Relaxed structures: P21/c Pb2O3(10-1) on Pnma LaInO3(100)

1 cell of Pb2O3(10-1) on 1 of LaInO3(100), with [010] along [001]; the film is strained by +1.1% and −3.1% in the plane and +1.1% along its normal. The learned potential PET-MAD placed the film on the substrate, for up to three pairs of terminations. DFT then relaxed up to 6 Å on each side of the interface, with the rest of the substrate held and the rest of the film rigid, and the same atoms of each slab alone.

The interface (14 In, 14 La, 84 O and 28 Pb atoms), relaxed in r2SCAN+rVV10:
140
Lattice="5.7234 0 0 0 8.2268 0 0 0 56" pbc="T T F"
O 3.78 0.142 6.889
O 3.778 3.973 6.887
O 0.653 2.057 7.481
La 3.011 6.172 7.548
In 5.638 0.11 7.83
In 5.637 4.004 7.829
O 5.314 6.168 7.923
La 2.931 2.059 7.953
O 1.694 4.598 8.895
O 1.693 7.744 8.896
O 4.659 0.428 9.683
O 4.656 3.676 9.679
O 2.215 2.056 10.415
La 0.122 6.171 10.376
In 2.838 0.021 10.714
In 2.838 4.093 10.715
O 3.464 6.17 10.885
La 5.637 2.055 11.09
O 1.121 4.61 11.915
O 1.121 7.731 11.915
O 3.982 0.496 12.527
O 3.982 3.617 12.527
O 0.654 2.057 13.436
La 2.772 6.17 13.388
In 0 0 13.706
In 0 4.113 13.706
La 2.951 2.057 14.024
O 5.069 6.17 13.977
O 1.741 4.61 14.885
O 1.741 7.731 14.885
O 4.603 0.496 15.497
O 4.603 3.617 15.497
O 2.208 2.057 16.406
La 0.089 6.17 16.358
In 2.862 0 16.677
In 2.862 4.113 16.677
O 3.516 6.17 16.947
La 5.634 2.057 16.995
O 1.121 4.61 17.856
O 1.121 7.731 17.856
O 3.982 0.496 18.468
O 3.982 3.617 18.468
La 2.772 6.17 19.329
O 0.654 2.057 19.376
In 0 0 19.647
In 0 4.113 19.647
O 5.069 6.17 19.917
La 2.951 2.057 19.965
O 1.741 4.61 20.826
O 1.741 7.731 20.826
O 4.589 0.498 21.422
O 4.594 3.606 21.42
La 0.101 6.179 22.3
O 2.245 2.058 22.436
In 2.869 4.122 22.601
In 2.865 8.221 22.603
O 3.508 6.174 22.826
La 5.63 2.045 22.956
O 1.13 4.612 23.818
O 1.099 7.768 23.765
O 4.049 0.44 24.404
O 4.013 3.678 24.389
La 2.8 6.172 25.182
O 0.536 2.078 25.314
In 5.713 4.174 25.649
La 2.863 2.025 25.712
In 0.016 8.192 25.693
O 5.037 6.187 25.963
O 1.974 7.93 26.461
O 1.864 4.537 26.683
O 4.513 3.467 27.378
O 4.694 0.572 27.666
O 1.865 2.033 28.009
Pb 2.689 3.949 28.574
Pb 2.641 8.129 28.614
Pb 5.567 2.182 28.8
Pb 5.634 6.093 28.842
O 3.486 5.699 29.388
O 0.739 4.064 29.582
O 3.807 2.738 30.061
O 0.822 1.286 30.592
O 3.649 8.141 31.04
O 0.573 6.525 31.178
Pb 2.726 1.745 31.709
Pb 2.729 6.024 31.748
Pb 5.541 0.033 32.115
Pb 5.502 3.948 32.098
O 1.984 3.506 32.57
O 4.621 1.857 32.841
O 1.661 0.528 33.232
O 4.522 7.297 33.826
O 1.763 5.97 34.218
O 4.846 4.327 34.475
Pb 2.653 3.858 34.929
Pb 2.668 7.797 34.944
Pb 5.601 1.799 35.376
Pb 5.585 6.087 35.353
O 3.408 1.328 35.829
O 0.769 7.91 36.082
O 3.725 6.576 36.468
O 0.865 5.128 37.066
O 3.626 3.797 37.461
O 0.544 2.155 37.715
Pb 2.737 1.682 38.168
Pb 2.721 5.625 38.184
Pb 5.528 3.915 38.595
Pb 5.513 7.85 38.612
O 1.983 7.385 39.068
O 4.621 5.741 39.321
O 1.661 4.412 39.712
O 4.522 2.954 40.305
O 1.763 1.627 40.698
O 4.846 8.211 40.955
Pb 2.668 3.454 41.423
Pb 2.653 7.742 41.409
Pb 5.585 1.744 41.833
Pb 5.601 5.683 41.855
O 3.408 5.212 42.309
O 0.769 3.567 42.562
O 3.725 2.233 42.948
O 0.865 0.785 43.546
O 3.626 7.681 43.941
O 0.526 5.986 44.136
Pb 2.74 5.56 44.645
Pb 2.73 1.258 44.706
Pb 5.534 7.744 45.018
Pb 5.577 3.494 45.102
O 2.027 2.981 45.68
O 4.695 1.352 45.823
O 1.623 8.192 46.142
O 4.333 6.751 46.581
O 1.509 5.415 47.065
O 4.787 3.694 47.48
Pb 2.56 3.499 48.02
Pb 2.513 7.265 47.951
Pb 5.39 1.281 48.133
Pb 5.351 5.655 48.111
O 3.289 0.878 48.532
O 0.58 7.365 48.914
O 3.478 5.689 49.087

The strained slab of P21/c Pb2O3(10-1) alone (42 O and 28 Pb atoms), relaxed in r2SCAN+rVV10:
70
Lattice="5.7234 0 0 0 8.2268 0 0 0 34.56" pbc="T T F"
O 4.742 3.862 6.604
O 1.929 2.213 6.761
O 4.921 0.47 7.157
Pb 2.828 0.059 7.539
Pb 2.869 3.909 7.585
Pb 5.653 6.037 7.639
Pb 5.716 2.295 7.733
O 3.458 5.857 8.211
O 0.978 4.145 8.622
O 3.873 2.793 9.1
O 0.875 1.36 9.533
O 3.521 8.203 9.853
O 0.485 6.579 9.99
Pb 2.645 6.063 10.575
Pb 2.684 1.809 10.664
Pb 5.489 0.067 10.956
Pb 5.476 3.995 11.032
O 1.951 3.558 11.543
O 4.596 1.867 11.731
O 1.636 0.538 12.122
O 4.497 7.308 12.716
O 1.738 5.98 13.108
O 4.821 4.337 13.365
Pb 2.629 3.869 13.819
Pb 2.644 7.807 13.834
Pb 5.56 6.097 14.243
Pb 5.576 1.81 14.266
O 3.383 1.338 14.719
O 0.744 7.92 14.972
O 3.7 6.586 15.358
O 0.84 5.138 15.956
O 3.601 3.807 16.351
O 0.519 2.165 16.605
Pb 2.712 1.693 17.058
Pb 2.696 5.635 17.074
Pb 5.503 3.925 17.485
Pb 5.489 7.86 17.502
O 1.958 7.395 17.958
O 4.596 5.751 18.211
O 1.636 4.422 18.602
O 4.497 2.965 19.196
O 1.738 1.637 19.588
O 4.821 8.221 19.845
Pb 2.644 3.464 20.314
Pb 2.629 7.753 20.299
Pb 5.56 1.754 20.723
Pb 5.576 5.694 20.746
O 3.383 5.222 21.199
O 0.744 3.578 21.452
O 3.7 2.244 21.838
O 0.84 0.795 22.436
O 3.601 7.691 22.831
O 0.502 5.996 23.026
Pb 2.715 5.57 23.535
Pb 2.705 1.268 23.596
Pb 5.509 7.754 23.908
Pb 5.552 3.505 23.992
O 2.002 2.991 24.57
O 4.67 1.362 24.713
O 1.599 8.202 25.032
O 4.308 6.762 25.472
O 1.484 5.425 25.955
O 4.763 3.705 26.37
Pb 2.489 7.275 26.841
Pb 2.536 3.51 26.91
Pb 5.365 1.292 27.023
Pb 5.327 5.665 27.001
O 3.264 0.888 27.422
O 0.556 7.375 27.805
O 3.453 5.7 27.977
